Relaxed surfaces of Y4ZrNi3O14 (R-3m)

Miller indices refer to the conventional cell with roughly a = 7.1 Å, c = 17.3 Å. A slab's termination, or an adsorbate's site, needn't be the most stable one. Unless it was free, the lattice is the bulk crystal's, which may come from another functional.

A (0001) slab (6 Ni, 28 O, 8 Y and 2 Zr atoms), relaxed in r2SCAN+U with the first 18 atoms held:
44
Lattice="7.0653 0 0 -3.5327 6.1188 0 0 0 25.3172" pbc="T T F"
O 2.078 1.2 11.205
O 4.987 1.2 11.205
O 3.533 3.719 11.205
Y 0 0 11.558
Ni 3.533 0 11.558
Ni -1.766 3.059 11.558
Ni 1.766 3.059 11.558
O 0 2.399 11.911
O -1.455 4.919 11.911
O 1.455 4.919 11.911
O 3.533 0.239 13.406
O 1.974 2.94 13.406
O 5.092 2.94 13.406
O 0 0 13.707
Y 0 2.04 14.436
Zr 3.533 2.04 14.436
Y -1.766 5.099 14.436
Y 1.766 5.099 14.436
O 0 2.178 7.753
O -1.646 5.03 7.753
O 1.646 5.03 7.753
O 3.533 2.04 7.91
Zr 0 4.079 8.47
Y 1.781 1.028 8.666
Y 5.284 1.028 8.666
Y 3.533 4.062 8.666
O 0 0 9.472
O -1.527 3.197 9.758
O 1.527 3.197 9.758
O 0 5.843 9.758
O 0 4.079 15.344
O 1.924 1.111 15.433
O 5.141 1.111 15.433
O 3.533 3.897 15.433
O 0 1.684 17.152
O -2.074 5.277 17.152
O 2.074 5.277 17.152
Ni 1.802 1.04 17.253
Ni 5.263 1.04 17.253
Ni 3.533 4.038 17.253
Y 0 4.079 17.458
O 3.533 0.424 17.628
O 2.134 2.847 17.628
O 4.931 2.847 17.628

A (11-20) slab (9 Ni, 42 O, 12 Y and 3 Zr atoms), relaxed in r2SCAN+U:
66
Lattice="7.0549 0 0 -0.021 9.9845 0 0 0 25.898" pbc="T T F"
O 3.497 8.907 7.627
Y 5.483 7.992 7.771
Ni 1.979 7.862 8.036
O 0.401 8.719 8.028
O 6.323 1.241 8.215
O 5.106 1.777 8.494
O 1.543 6.225 8.571
O 5.192 6.216 8.973
O 5.204 3.032 9.331
Zr 3.431 0.053 9.422
O 1.701 3.677 9.367
O 1.604 0.749 9.477
Y 7.038 4.908 9.476
Ni 6.993 9.958 9.542
Y 3.352 4.952 9.561
O 5.345 9.096 9.563
O 0.336 8.742 10.917
O 3.14 8.692 10.876
O 6.629 1.144 10.952
O 3.792 1.348 10.956
Y 1.617 2.411 11.113
Ni 1.703 7.532 11.142
Ni 5.241 2.475 11.223
O 0.254 6.265 11.248
Y 5.167 7.401 11.179
O 3.081 6.222 11.325
O 6.676 3.672 11.403
O 3.945 3.858 11.447
Y 3.515 0.043 12.949
O 1.716 1.217 12.949
O 5.305 1.733 12.949
O 1.857 4.13 12.949
Zr 0.034 5.028 12.949
Ni 3.495 5.003 12.949
O 5.156 5.876 12.949
O 1.709 8.19 12.949
O 5.206 8.646 12.949
Y -0.009 9.868 12.949
O 6.676 3.672 14.495
O 3.945 3.858 14.451
O 3.081 6.222 14.573
O 0.254 6.265 14.65
Ni 5.241 2.475 14.675
Y 5.167 7.401 14.719
Y 1.617 2.411 14.785
Ni 1.703 7.532 14.756
O 6.629 1.144 14.946
O 3.792 1.348 14.942
O 0.336 8.742 14.981
O 3.14 8.692 15.022
Y 3.352 4.952 16.337
O 5.345 9.096 16.335
O 1.604 0.749 16.421
Y 7.038 4.908 16.422
Ni 6.993 9.958 16.356
Zr 3.431 0.053 16.476
O 1.701 3.677 16.531
O 5.204 3.032 16.567
O 5.192 6.216 16.925
O 1.543 6.225 17.327
O 5.106 1.777 17.404
O 6.323 1.241 17.683
Ni 1.979 7.862 17.862
O 0.401 8.719 17.87
Y 5.483 7.992 18.127
O 3.497 8.907 18.271

A (0001) slab (12 Ni, 56 O, 16 Y and 4 Zr atoms), relaxed in r2SCAN+U with the first 28 atoms held:
88
Lattice="7.0653 0 0 0 12.2375 0 0 0 26.812" pbc="T T F"
O 0 4.079 11.611
O 3.533 10.198 11.611
O 1.974 1.139 11.911
O 5.092 1.139 11.911
O 3.533 3.84 11.911
O 1.559 7.258 11.911
O 5.506 7.258 11.911
O 0 9.959 11.911
O 0 1.68 13.406
O 2.078 5.279 13.406
O 4.987 5.279 13.406
O 3.533 7.799 13.406
O 1.455 11.398 13.406
O 5.611 11.398 13.406
Ni 1.766 1.02 13.759
Ni 5.299 1.02 13.759
Y 0 4.079 13.759
Ni 3.533 4.079 13.759
Ni 1.766 7.139 13.759
Ni 5.299 7.139 13.759
Ni 0 10.198 13.759
Y 3.533 10.198 13.759
O 3.533 0.36 14.112
O 2.078 2.88 14.112
O 4.987 2.88 14.112
O 0 6.479 14.112
O 1.455 8.998 14.112
O 5.611 8.998 14.112
O 5.705 5.253 7.53
O 1.495 7.242 7.599
O 2.229 1.247 7.698
O 3.659 3.708 7.747
O 1.49 10.636 7.839
Y 0.248 0.203 7.911
Y 3.439 5.948 7.86
Ni 0.127 6.13 7.999
O 3.707 8.302 7.987
O 5.223 11.495 7.964
Ni 3.659 0.234 8.097
O 0.018 2.535 8.116
Ni 1.878 3.051 8.124
Ni 1.926 8.958 8.075
Ni 5.451 3.497 8.188
Ni 4.648 9.784 8.262
O 1.533 4.839 8.371
O 6.928 6.347 9.838
O 5.458 9.206 9.81
O 3.518 0.13 9.898
O 1.914 2.92 9.947
O 5.168 2.872 9.904
O 1.65 9.038 9.871
O 0.05 0.021 10.025
O 3.573 6.106 10.003
Zr 7.028 8.171 10.83
Zr 3.564 2.025 10.869
Y 1.755 5.103 10.872
Y 7.06 2.014 11.005
Y 3.527 8.103 11.034
Y 1.738 11.241 11.047
Y 5.347 11.255 11.025
Y 5.236 5.11 11.095
O 1.595 0.905 15.568
O 5.528 0.881 15.606
O 3.527 4.337 15.596
O 1.993 6.967 15.581
O 5.073 7.006 15.573
O 7.046 10.507 15.586
O 0.045 4.094 15.86
O 3.582 10.255 15.864
Y 1.785 3.017 16.464
Y 6.986 6.196 16.536
Y 3.514 0.036 16.592
Y 5.302 9.075 16.589
Y 1.766 9.189 16.661
Zr 0.139 0.086 16.807
Y 5.375 3.051 16.766
Zr 3.574 6.132 16.859
O 0.025 8.149 17.381
O 0.154 1.932 17.541
O 5.233 5.169 17.531
O 3.53 8.04 17.507
O 3.405 2.145 17.56
O 1.691 11.332 17.558
O 1.768 5.098 17.7
O 5.493 11.304 17.779
O 4.483 1.434 18.171
O 5.706 10.264 18.601
O 2.607 5.542 18.702

A (0001) slab (12 Ni, 56 O, 16 Y and 4 Zr atoms), relaxed in r2SCAN+U with the first 28 atoms held:
88
Lattice="7.0653 0 0 0 12.2375 0 0 0 26.812" pbc="T T F"
O 0 4.079 11.611
O 3.533 10.198 11.611
O 1.974 1.139 11.911
O 5.092 1.139 11.911
O 3.533 3.84 11.911
O 1.559 7.258 11.911
O 5.506 7.258 11.911
O 0 9.959 11.911
O 0 1.68 13.406
O 2.078 5.279 13.406
O 4.987 5.279 13.406
O 3.533 7.799 13.406
O 1.455 11.398 13.406
O 5.611 11.398 13.406
Ni 1.766 1.02 13.759
Ni 5.299 1.02 13.759
Y 0 4.079 13.759
Ni 3.533 4.079 13.759
Ni 1.766 7.139 13.759
Ni 5.299 7.139 13.759
Ni 0 10.198 13.759
Y 3.533 10.198 13.759
O 3.533 0.36 14.112
O 2.078 2.88 14.112
O 4.987 2.88 14.112
O 0 6.479 14.112
O 1.455 8.998 14.112
O 5.611 8.998 14.112
O 5.719 5.237 7.52
O 1.499 7.243 7.61
O 2.238 1.256 7.697
O 3.656 3.719 7.75
Y 0.267 0.192 7.911
Y 3.439 5.963 7.856
O 1.556 10.667 7.862
Ni 0.132 6.114 8
O 3.719 8.311 7.952
O 5.231 11.501 7.962
Ni 3.667 0.238 8.094
O 0.018 2.531 8.114
Ni 1.877 3.052 8.122
Ni 1.924 8.958 8.069
Ni 5.449 3.494 8.186
Ni 4.658 9.786 8.25
O 1.53 4.844 8.362
O 6.934 6.343 9.84
O 5.456 9.205 9.805
O 3.524 0.132 9.897
O 1.914 2.924 9.946
O 5.167 2.873 9.904
O 1.643 9.034 9.879
O 0.051 0.021 10.025
O 3.574 6.108 9.998
Zr 7.029 8.176 10.827
Zr 3.562 2.024 10.868
Y 1.757 5.106 10.879
Y 7.06 2.014 11.003
Y 3.522 8.104 11.034
Y 1.739 11.235 11.036
Y 5.347 11.255 11.023
Y 5.237 5.111 11.096
O 1.594 0.903 15.569
O 5.525 0.881 15.607
O 3.527 4.338 15.596
O 1.996 6.968 15.581
O 5.074 7.006 15.573
O 7.046 10.506 15.586
O 0.044 4.095 15.86
O 3.588 10.258 15.867
Y 1.782 3.016 16.462
Y 6.989 6.199 16.535
Y 3.511 0.038 16.598
Y 5.31 9.075 16.585
Y 1.769 9.187 16.659
Zr 0.135 0.083 16.802
Y 5.375 3.053 16.766
Zr 3.577 6.133 16.857
O 0.028 8.151 17.379
O 0.151 1.93 17.538
O 5.235 5.17 17.532
O 3.534 8.038 17.507
O 3.402 2.151 17.559
O 1.683 11.33 17.559
O 1.769 5.098 17.702
O 5.484 11.308 17.787
O 4.475 1.441 18.176
O 5.603 10.272 18.626
O 2.613 5.528 18.702

A (10-11) slab (6 Ni, 28 O, 8 Y and 2 Zr atoms), relaxed in r2SCAN+U with the first 19 atoms held:
44
Lattice="7.0549 0 0 -3.5169 6.1157 0 0 0 25.4684" pbc="T T F"
O -1.871 3.362 11.042
O -3.111 5.881 11.042
O -0.31 6.062 11.042
Ni 1.769 1.017 11.547
Y 5.296 1.017 11.547
Zr 0.01 4.075 11.547
Ni 3.538 4.075 11.547
O 0.331 2.089 12.051
O 3.132 2.269 12.051
O 1.892 4.788 12.051
O 1.863 0.603 13.417
O 3.944 4.2 13.417
O -0.31 4.26 13.588
O 5.291 1.021 13.713
Y 0.01 2.035 14.43
Y 3.538 2.035 14.43
Ni -1.748 5.092 14.43
Y 1.779 5.092 14.43
O 1.785 3.049 15.148
O 0.365 2.152 7.819
O 1.855 4.727 7.819
O 3.267 2.191 7.923
O -1.718 5.075 7.899
Y -1.745 3.068 8.629
Y 0.008 6.099 8.629
Ni 1.771 3.057 8.714
Y -3.447 6.075 8.662
O 5.335 0.995 9.391
O 0.342 3.883 9.57
O 1.695 1.416 9.717
O 3.155 3.941 9.717
O -3.187 5.925 15.281
O -1.828 3.449 15.387
O -0.363 5.982 15.387
O 3.911 1.819 16.844
O -0.326 1.939 16.94
O 1.695 5.432 16.94
Ni -1.747 3.111 17.213
Zr -3.364 6.027 17.226
Ni -0.029 6.08 17.213
Y 1.813 3.033 17.355
O -0.416 4.322 17.736
O 1.892 0.743 17.842
O 3.837 4.105 17.842

A (10-17) slab (15 Ni, 70 O, 20 Y and 5 Zr atoms), relaxed in r2SCAN+U with the first 45 atoms held:
110
Lattice="7.0653 0 0 -3.5327 15.3937 0 0 0 28.6238" pbc="T T F"
O 0 10.522 12.052
O 1.455 5.288 12.226
O 5.611 5.288 12.226
Ni 0 4.044 12.347
Y 3.533 4.044 12.347
Y -1.766 11.741 12.347
Y 1.766 11.741 12.347
O 1.455 2.799 12.468
O 5.611 2.799 12.468
O 3.533 12.959 12.643
O 0 13.294 12.832
O 1.974 7.683 12.872
O 5.092 7.683 12.872
O 0 0.462 13.411
Ni 1.766 1.206 13.491
Ni 5.299 1.206 13.491
Y 0 8.903 13.491
Zr 3.533 8.903 13.491
O 3.533 1.951 13.572
O -1.974 10.123 14.11
O 1.974 10.123 14.11
O 0 4.513 14.15
O 3.533 4.847 14.34
O -1.455 15.007 14.514
O 1.455 15.007 14.514
Y 1.766 6.066 14.635
Y 5.299 6.066 14.635
Ni 0 13.763 14.635
Y 3.533 13.763 14.635
O -1.455 12.518 14.756
O 1.455 12.518 14.756
O 0 7.284 14.93
O 3.533 7.619 15.12
O 1.559 2.008 15.16
O 5.506 2.008 15.16
O 0 10.181 15.698
Zr 0 3.228 15.779
Y 3.533 3.228 15.779
Ni -1.766 10.925 15.779
Ni 1.766 10.925 15.779
O 3.533 11.669 15.859
O 1.559 4.449 16.398
O 5.506 4.449 16.398
O 0 14.232 16.438
O 3.533 14.566 16.628
O 2.065 1.026 7.777
O 5 1.026 7.777
Y 3.533 15.154 7.844
O -1.403 13.993 8.028
O 1.403 13.993 8.028
Ni 0 15.303 8.025
O 3.533 13.153 8.936
O 0 11.84 8.993
Ni -1.72 12.559 9.083
Ni 1.72 12.559 9.083
O 3.533 0.455 9.691
O 0 0.713 9.689
O -2.064 10.866 9.909
O 2.064 10.866 9.909
Y 0 9.656 10.034
Y 1.749 2.112 10.06
Y 5.316 2.112 10.06
Ni 3.533 9.673 10.196
O 3.533 3.239 10.319
O 2.131 8.438 10.257
O 4.934 8.438 10.257
O 0 3.489 10.479
O -1.577 13.364 10.669
O 1.577 13.364 10.669
O 3.533 6.238 11.193
O 0 7.564 11.182
Ni 1.809 6.906 11.288
Ni 5.256 6.906 11.288
Y 3.533 14.694 11.324
Zr 0 14.664 11.36
O 1.944 0.44 11.792
O 5.122 0.44 11.792
O 3.533 10.25 11.907
O -2.091 9.341 16.762
O 2.091 9.341 16.762
Y 0 8.176 16.922
Ni 3.533 8.158 16.895
Y 1.776 0.432 16.991
Y 5.29 0.432 16.991
O 2.062 6.928 16.954
O 5.003 6.928 16.954
O 3.533 1.668 17.271
O 0 1.88 17.333
O -1.533 11.701 17.428
O 1.533 11.701 17.428
O 3.533 4.771 17.831
Ni 1.855 5.454 17.953
Ni 5.211 5.454 17.953
O 0 6.038 18.143
Y 3.533 12.934 18.089
Zr 0 13.044 18.268
O -1.642 14.178 18.607
O 1.642 14.178 18.607
O 3.533 8.623 18.677
O 0 8.857 18.91
Y -1.748 10.211 19.323
Y 1.748 10.211 19.323
O 2.03 6.098 19.613
O 5.036 6.098 19.613
O 3.533 11.365 19.623
O 0 11.556 19.699
Y 0 7.193 20.2
Zr 3.533 7.463 20.281
O -1.868 8.422 20.894
O 1.868 8.422 20.894
